Crystal record: Sc2BiSbTe6 (Cm)

This crystal was built from ScBiSe3 (R3m; itself a constructed crystal) by replacing 50% of the Bi by Sb in an ordered pattern, then replacing Se by Te.

How was it computed?
We optimised the atoms and lattice with plane-wave r2SCAN+D3(BJ) in our DFT code, keeping the symmetry. We then ran the hybrid HSE06+D3(BJ) (our DFT code) on the result. For comparison we relaxed it with rVV10 (our DFT code).

Computing times, on virtual CPUs of a shared AMD EPYC server
Method | k-points | One run
r2SCAN+D3(BJ) (our DFT code) | 7×4×7 | 2.5 min on 2 CPUs
r2SCAN+D3(BJ) (VASP) | 7×4×7 | not given
rVV10 (our DFT code) | 7×4×7 | 2.6 min on 1 CPU
TASK (VASP) | 7×4×7 | not given
r2SCAN+rVV10+SOC (our DFT code) | 7×4×7 | 5.5 min on 12 CPUs
DD-RSH-CAM (VASP) | 4×2×4 | not given
HSE06+D3(BJ) (our DFT code) | 4×3×4 | 84 s on 4 CPUs
One run is the wall time to compute the 10-atom cell from scratch, at fixed geometry with those k-points, plus any analysis of its bands, orbitals and charges, which differs between methods. One run of DD-RSH-CAM (VASP) leaves out the run for its permittivity. Semilocal runs correct the energies, forces and stresses of HSE06+D3(BJ) (our DFT code) for a coarse k-mesh, and a single run's time leaves them out.

Spin-orbit coupling is left out of the properties listed below, though the crystal holds Bi, Sb and Te. The HSE06+D3(BJ) k-mesh is coarse, which can put its gap about 0.05 eV off.

Where are the atoms?
The crystal is monoclinic (Cm). Its primitive cell in POSCAR format:
Sc2BiSbTe6
1.0
0 4.2196 0
7.3099 0 -0.0013
-1.2222 -2.1098 -10.2365
Sc Te Sb Bi
2 6 1 1
Direct
0.9992 0 0.9984
0.4999 0.4998 0.9998
0.9253 0.309 0.8505
0.426 0.8081 0.852
0.0869 0.6975 0.1737
0.586 0.1935 0.172
0.2766 0.0864 0.5533
0.7775 0.5986 0.5551
0.6955 0.8964 0.3911
0.192 0.399 0.3839

What is known of its stability?
At 0 K, rVV10 finds no imaginary vibration at the zone centre.

What does the calculation predict?
Property | Method and value
Band gap (eV) | r2SCAN+D3(BJ) gives 0.79, HSE06+D3(BJ) gives 1.01, rVV10 gives 0.56
Formation energy (eV/atom) | r2SCAN+D3(BJ) gives −0.810, rVV10 gives −0.665
Volume per atom (Å³) | r2SCAN+D3(BJ) gives 31.57, rVV10 gives 32.71
Bulk modulus (GPa) | rVV10 gives 34

In r2SCAN+D3(BJ) the gap is direct; the valence edge is mainly Te p; the conduction edge is mainly Sc d and Sb p. r2SCAN+rVV10+SOC in our DFT code disagrees on the band gap, giving 0.05 eV.